Relaxed crystal structures

Ti2Rh (I4/mmm), relaxed in r2SCAN:
{"group": "I4/mmm", "cell": {"a": 3.049, "c": 9.808}, "sites": [["Ti", "4e", 0, 0, 0.3384], ["Rh", "2a", 0, 0, 0]]}

TiRhH (P4/mmm), relaxed in r2SCAN:
{"group": "P4/mmm", "cell": {"a": 2.906, "c": 3.735}, "sites": [["Ti", "1d", 0.5, 0.5, 0.5], ["Rh", "1a", 0, 0, 0], ["H", "1b", 0, 0, 0.5]]}

TiRh3H (Pm-3m), relaxed in r2SCAN:
{"group": "Pm-3m", "cell": {"a": 3.873}, "sites": [["Ti", "1a", 0, 0, 0], ["Rh", "3c", 0, 0.5, 0.5], ["H", "1b", 0.5, 0.5, 0.5]]}

Ti4RhN2 (I4/mmm), relaxed in r2SCAN:
{"group": "I4/mmm", "cell": {"a": 3, "c": 18.908}, "sites": [["Rh", "2a", 0, 0, 0], ["Ti", "4e", 0, 0, 0.414], ["Ti", "4e", 0, 0, 0.1986], ["N", "4e", 0, 0, 0.3073]]}

Ti4RhC3 (R-3m), relaxed in r2SCAN:
{"group": "R-3m", "cell": {"a": 3.049, "c": 34.15}, "sites": [["Rh", "3a", 0, 0, 0], ["Ti", "6c", 0, 0, 0.1313], ["Ti", "6c", 0, 0, 0.393], ["C", "6c", 0, 0, 0.2414], ["C", "3b", 0, 0, 0.5]]}

RhTi4N3 (R-3m), relaxed in r2SCAN:
{"group": "R-3m", "cell": {"a": 2.968, "c": 34.328}, "sites": [["Rh", "3a", 0, 0, 0], ["Ti", "6c", 0, 0, 0.1303], ["Ti", "6c", 0, 0, 0.3939], ["N", "6c", 0, 0, 0.2387], ["N", "3b", 0, 0, 0.5]]}

Ti3RhN (P4/mmm), relaxed in r2SCAN:
{"group": "P4/mmm", "cell": {"a": 3.058, "c": 7.036}, "sites": [["Rh", "1a", 0, 0, 0], ["Ti", "2h", 0.5, 0.5, 0.2205], ["Ti", "1b", 0, 0, 0.5], ["N", "1d", 0.5, 0.5, 0.5]]}

Ti3RhH4 (P4/mmm), relaxed in r2SCAN:
{"group": "P4/mmm", "cell": {"a": 2.963, "c": 8.191}, "sites": [["Rh", "1a", 0, 0, 0], ["Ti", "2h", 0.5, 0.5, 0.2055], ["Ti", "1b", 0, 0, 0.5], ["H", "4i", 0, 0.5, 0.3537]]}

Ti2RhB2 (Cmmm), relaxed in r2SCAN:
{"group": "Cmmm", "cell": {"a": 3.011, "b": 11.207, "c": 3.259}, "sites": [["Rh", "2a", 0, 0, 0], ["B", "4i", 0, 0.2085, 0], ["Ti", "4j", 0, 0.3591, 0.5]]}

Ti3RhB4 (Pmmm), relaxed in r2SCAN:
{"group": "Pmmm", "cell": {"a": 3.013, "b": 3.247, "c": 8.229}, "sites": [["Rh", "1a", 0, 0, 0], ["Ti", "2t", 0.5, 0.5, 0.1932], ["Ti", "1g", 0, 0.5, 0.5], ["B", "2q", 0, 0, 0.2834], ["B", "2s", 0.5, 0, 0.3933]]}

Ti2RhB2 (P4/mbm), relaxed in r2SCAN:
{"group": "P4/mbm", "cell": {"a": 5.734, "c": 3.347}, "sites": [["Rh", "2a", 0, 0, 0], ["Ti", "4h", 0.1752, 0.6752, 0.5], ["B", "4g", 0.3883, 0.8883, 0]]}

Ti2RhB2 (Pbam), relaxed in r2SCAN:
{"group": "Pbam", "cell": {"a": 11.518, "b": 5.776, "c": 3.304}, "sites": [["Rh", "4g", 0.1229, 0.0669, 0], ["Ti", "4h", 0.9617, 0.2662, 0.5], ["Ti", "4h", 0.2155, 0.3897, 0.5], ["B", "4g", 0.0733, 0.4536, 0], ["B", "4g", 0.181, 0.676, 0]]}
